Relaxed structures: P-3m1 Ag2F(10-10) on I4/mmm Tb2O2Te(103)

6 cells of Ag2F(10-10) on 3 of Tb2O2Te(103), with [1-210] along [3-1-1]; the film is strained by +1.0% and −2.2% in the plane and +0.9% along its normal. The learned potential PET-MAD placed the film on the substrate, for up to three pairs of terminations. DFT then relaxed up to 6 Å on each side of the interface, with the rest of the substrate held and the rest of the film rigid, and the same atoms of each slab alone.

The interface (60 Ag, 30 F, 48 O, 48 Tb and 24 Te atoms), relaxed in r2SCAN+rVV10:
210
Lattice="1.9586 8.5549 0 -11.7513 0 0 0 0 48" pbc="T T F"
O -9.792 6.597 6.567
O -5.875 6.597 6.567
O -1.958 6.597 6.567
Te -7.842 1.756 7.215
Te -3.925 1.756 7.215
Te -0.008 1.756 7.215
Tb -9.794 4.489 7.335
Tb -5.877 4.489 7.335
Tb -1.96 4.489 7.335
Tb -7.838 7.377 7.28
Tb -3.92 7.377 7.28
Tb -0.003 7.377 7.28
O -7.834 5.299 7.991
O -3.917 5.299 7.991
O 0 5.299 7.991
O -9.793 4.018 9.452
O -5.876 4.018 9.452
O -1.959 4.018 9.452
Tb -9.794 1.842 10.007
Tb -5.877 1.842 10.007
Tb -1.96 1.842 10.007
Te -9.791 7.604 10.048
Te -5.873 7.604 10.048
Te -1.956 7.604 10.048
Tb -7.835 4.772 10.192
Tb -3.918 4.772 10.192
Tb -0.001 4.772 10.192
O -7.834 2.642 10.797
O -3.917 2.642 10.797
O 0 2.642 10.797
O -9.793 1.292 12.188
O -5.876 1.292 12.188
O -1.959 1.292 12.188
Tb -7.834 2.089 12.941
Tb -3.917 2.089 12.941
Tb 0 2.089 12.941
Te -9.793 4.897 12.899
Te -5.876 4.897 12.899
Te -1.959 4.897 12.899
Tb -7.834 7.705 12.858
Tb -3.917 7.705 12.858
Tb 0 7.705 12.858
O -9.793 8.502 13.611
O -5.876 8.502 13.611
O -1.959 8.502 13.611
O -7.834 7.156 15.035
O -3.917 7.156 15.035
O 0 7.156 15.035
Te -9.793 2.206 15.746
Te -5.876 2.206 15.746
Te -1.959 2.206 15.746
Tb -7.834 5.014 15.705
Tb -3.917 5.014 15.705
Tb 0 5.014 15.705
Tb -9.793 7.953 15.788
Tb -5.876 7.953 15.788
Tb -1.959 7.953 15.788
O -9.793 5.811 16.458
O -5.876 5.811 16.458
O -1.959 5.811 16.458
O -7.834 4.466 17.882
O -3.917 4.466 17.882
O 0 4.466 17.882
Tb -7.834 2.324 18.552
Tb -3.917 2.324 18.552
Tb 0 2.324 18.552
Tb -9.793 5.263 18.635
Tb -5.876 5.263 18.635
Tb -1.958 5.263 18.635
Te -7.834 8.071 18.593
Te -3.917 8.071 18.593
Te 0 8.071 18.593
O -9.793 3.121 19.305
O -5.876 3.121 19.305
O -1.958 3.121 19.305
O -7.834 1.776 20.729
O -3.917 1.776 20.729
O 0 1.776 20.729
Te -7.834 5.381 21.441
Te -3.917 5.381 21.441
Te 0 5.381 21.441
Tb -9.793 8.189 21.399
Tb -5.876 8.189 21.399
Tb -1.959 8.189 21.399
Tb -9.793 2.573 21.482
Tb -5.876 2.573 21.482
Tb -1.959 2.573 21.482
O -9.793 0.431 22.152
O -5.876 0.431 22.152
O -1.959 0.431 22.152
O -5.869 7.642 23.586
O -9.802 7.678 23.587
O -1.959 7.654 23.556
Te -3.964 2.706 24.23
Te 0.018 2.704 24.244
Tb -1.939 5.473 24.168
Tb -5.877 5.495 24.281
Tb -9.838 5.555 24.273
Tb -7.826 8.438 24.318
Tb -3.897 8.435 24.344
Tb -0.025 8.484 24.33
Te -7.854 2.624 24.367
O -7.844 6.313 24.984
O -3.891 6.273 24.953
O -0.037 6.358 24.99
O -1.944 4.785 26.254
O -5.896 4.965 26.469
O -9.868 5.082 26.455
Tb -9.805 2.92 26.921
Te -3.804 0.084 27.052
Te -11.6 0.167 27.145
Tb -3.812 5.701 27.104
Tb -6.012 2.841 27.244
Tb -7.836 5.785 27.203
Tb -0.168 5.775 27.218
Tb -1.99 2.849 27.401
Te -5.702 8.435 27.37
O -3.999 3.606 27.819
O -7.995 3.653 27.781
O 0.096 3.618 27.927
F -2.045 5.431 28.654
F 0.394 6.376 29.287
Ag -5.237 0.274 29.353
F -6.095 2.48 29.417
F -7.471 6.094 29.386
F -1.99 2.261 29.555
Ag 0.403 2.037 29.677
Ag -10.107 4.463 29.688
Ag -5.13 6.864 29.768
Ag -9.681 7.908 29.769
Ag -4.545 4.194 29.906
Ag -2.306 6.526 30.713
F -7.741 0.347 30.753
Ag -8.891 2.212 30.948
Ag -3.247 0.676 31.172
Ag -8.1 4.861 31.401
Ag -7.569 7.67 31.443
Ag -2.47 3.616 31.462
Ag -3.828 8.395 32.105
Ag -11.282 1.013 32.219
Ag -5.046 2.606 32.177
Ag -4.385 5.524 32.248
Ag -10.085 6.7 32.241
Ag -10.646 3.886 32.276
F -0.535 5.736 32.362
F -1.663 0.07 32.892
F -7.109 1.688 33.029
F -0.894 2.867 32.988
F -6.436 4.46 32.973
F -5.792 7.272 33.092
Ag -1.681 7.661 33.725
Ag -9.077 0.607 33.9
Ag -2.926 1.968 33.898
Ag -8.454 3.431 33.91
Ag -2.225 4.89 33.936
Ag -7.839 6.282 33.944
Ag -5.374 1.086 34.769
Ag -10.908 2.486 34.812
Ag -4.699 3.946 34.777
Ag -10.288 5.344 34.792
Ag -4.059 6.813 34.812
Ag -9.619 8.22 34.773
F -7.401 0.073 35.627
F -1.199 1.499 35.627
F -6.748 2.925 35.627
F -0.546 4.351 35.627
F -6.095 5.777 35.627
F 0.107 7.202 35.627
Ag -3.205 0.559 36.487
Ag -8.754 1.985 36.487
Ag -2.552 3.411 36.487
Ag -8.101 4.837 36.487
Ag -1.899 6.263 36.487
Ag -7.448 7.688 36.487
Ag -11.244 1.086 37.376
Ag -5.042 2.511 37.376
Ag -10.591 3.937 37.376
Ag -4.389 5.363 37.376
Ag -9.939 6.789 37.376
Ag -3.736 8.215 37.376
F -1.311 0.042 38.473
F -6.86 1.468 38.473
F -0.658 2.894 38.473
F -6.207 4.32 38.473
F -0.005 5.745 38.473
F -5.554 7.171 38.473
Ag -9.021 0.515 38.94
Ag -2.819 1.941 38.94
Ag -8.368 3.366 38.94
Ag -2.166 4.792 38.94
Ag -7.715 6.218 38.94
Ag -1.514 7.644 38.94
Ag -5.073 1.011 40.244
Ag -10.623 2.437 40.244
Ag -4.421 3.862 40.244
Ag -9.97 5.288 40.244
Ag -3.768 6.714 40.244
Ag -9.317 8.14 40.244
Ag -2.619 0.36 41.264
Ag -8.168 1.786 41.264
Ag -1.966 3.212 41.264
Ag -7.515 4.638 41.264
Ag -1.313 6.064 41.264
Ag -6.862 7.489 41.264
F -0.559 1.371 41.44
F -6.108 2.796 41.44
F 0.094 4.222 41.44
F -5.455 5.648 41.44
F 0.747 7.074 41.44
F -4.802 8.5 41.44

The strained slab of P-3m1 Ag2F(10-10) alone (60 Ag and 30 F atoms), relaxed in r2SCAN+rVV10:
90
Lattice="1.9586 8.5549 0 -11.7513 0 0 0 0 25.6" pbc="T T F"
F -8.112 0.316 6.982
F -1.911 1.742 6.984
F -7.458 3.168 6.985
F -1.256 4.593 6.988
F -6.804 6.018 6.985
F -0.605 7.444 6.984
Ag -6.046 1.322 7.205
Ag 0.157 2.747 7.205
Ag -5.39 4.173 7.206
Ag 0.811 5.6 7.205
Ag -4.739 7.026 7.205
Ag 1.461 8.452 7.205
Ag -3.594 0.669 8.192
Ag -9.142 2.095 8.192
Ag -2.939 3.521 8.196
Ag -8.488 4.947 8.194
Ag -2.287 6.373 8.194
Ag -7.838 7.798 8.19
Ag -11.39 1.164 9.514
Ag -5.189 2.589 9.515
Ag -10.738 4.016 9.514
Ag -4.537 5.443 9.515
Ag -10.085 6.868 9.514
Ag -3.884 8.293 9.515
F -1.804 0.208 9.972
F -7.354 1.633 9.972
F -1.149 3.059 9.975
F -6.699 4.485 9.974
F -0.497 5.912 9.974
F -6.049 7.337 9.971
Ag -9.171 0.588 11.044
Ag -2.969 2.014 11.043
Ag -8.519 3.439 11.043
Ag -2.316 4.866 11.043
Ag -7.866 6.291 11.043
Ag -1.663 7.717 11.043
Ag -5.409 1.107 11.986
Ag -10.959 2.533 11.986
Ag -4.756 3.959 11.986
Ag -10.306 5.384 11.986
Ag -4.103 6.81 11.986
Ag -9.653 8.236 11.986
F -7.441 0.088 12.798
F -1.239 1.514 12.798
F -6.789 2.94 12.798
F -0.587 4.366 12.798
F -6.136 5.792 12.798
F 0.066 7.217 12.798
Ag -3.245 0.574 13.658
Ag -8.794 2 13.658
Ag -2.592 3.426 13.658
Ag -8.142 4.852 13.658
Ag -1.94 6.277 13.658
Ag -7.489 7.703 13.658
Ag -11.285 1.101 14.547
Ag -5.083 2.526 14.547
Ag -10.632 3.952 14.547
Ag -4.43 5.378 14.547
Ag -9.979 6.804 14.547
Ag -3.777 8.23 14.547
F -1.351 0.057 15.645
F -6.901 1.483 15.645
F -0.699 2.909 15.645
F -6.248 4.335 15.645
F -0.046 5.76 15.645
F -5.595 7.186 15.645
Ag -9.062 0.53 16.111
Ag -2.86 1.956 16.111
Ag -8.409 3.382 16.111
Ag -2.207 4.807 16.111
Ag -7.756 6.233 16.111
Ag -1.554 7.659 16.111
Ag -5.114 1.026 17.415
Ag -10.663 2.451 17.415
Ag -4.461 3.877 17.415
Ag -10.01 5.303 17.415
Ag -3.808 6.729 17.415
Ag -9.357 8.155 17.415
Ag -2.659 0.375 18.435
Ag -8.209 1.801 18.435
Ag -2.006 3.227 18.435
Ag -7.556 4.653 18.435
Ag -1.354 6.079 18.435
Ag -6.903 7.504 18.435
F -0.599 1.385 18.611
F -6.148 2.811 18.611
F 0.054 4.237 18.611
F -5.495 5.663 18.611
F 0.707 7.089 18.611
F -4.843 8.515 18.611
